Relaxed point defects in La4AuIn12 (Im-3m)

Each is one defect in a periodic cell, named by the atoms that it adds and removes. Nearby atoms may have rearranged, and its site needn't be the most stable one. Unless it was free, the lattice is the bulk crystal's, which may come from another functional.

One In vacancy (Au3In35La12), relaxed in r2SCAN:
50
Lattice="0 0 -9.6402 14.4602 -4.8201 4.8201 28.9205 -19.2803 0" pbc="T T T"
In 24.058 -14.46 -7.652
La 26.457 -16.857 -7.217
La 21.636 -12.049 -7.232
La 11.997 -7.243 -7.243
In 9.617 -4.82 -7.215
La 7.176 -2.412 -7.229
In 38.538 -21.706 -4.82
In 31.171 -19.28 -4.82
In 36.097 -19.28 -4.82
In 28.877 -16.916 -4.82
Au 24.104 -14.46 -4.82
In 26.918 -14.46 -4.82
In 19.178 -12.119 -4.82
In 24.058 -11.629 -4.82
In 16.711 -9.64 -4.82
In 21.637 -9.64 -4.82
In 14.422 -7.233 -4.82
In 7.58 -4.82 -4.82
In 11.881 -4.82 -4.82
In 4.746 -1.981 -4.82
In 19.206 -9.64 -2.839
La 26.457 -16.857 -2.423
La 31.27 -16.874 -2.407
In 28.877 -14.46 -2.364
La 21.636 -12.049 -2.409
La 11.997 -7.243 -2.397
La 16.81 -7.227 -2.413
In 9.617 -4.82 -2.425
In 14.422 -4.82 -2.407
La 7.176 -2.412 -2.412
In 33.639 -19.28 -2.342
In 24.058 -14.46 -1.989
In 38.518 -22.112 0
Au 31.758 -19.28 0
In 35.758 -19.28 0
In 28.882 -16.867 0
In 26.587 -14.46 0
In 19.206 -12.479 0
In 24.078 -12.035 0
In 16.405 -9.64 0
Au 19.23 -9.64 0
In 14.417 -7.185 0
In 12.126 -4.82 0
In 4.718 -2.342 0
In 33.639 -19.28 2.342
La 31.27 -16.874 2.407
In 28.877 -14.46 2.364
La 16.81 -7.227 2.413
In 14.422 -4.82 2.407
In 19.206 -9.64 2.839
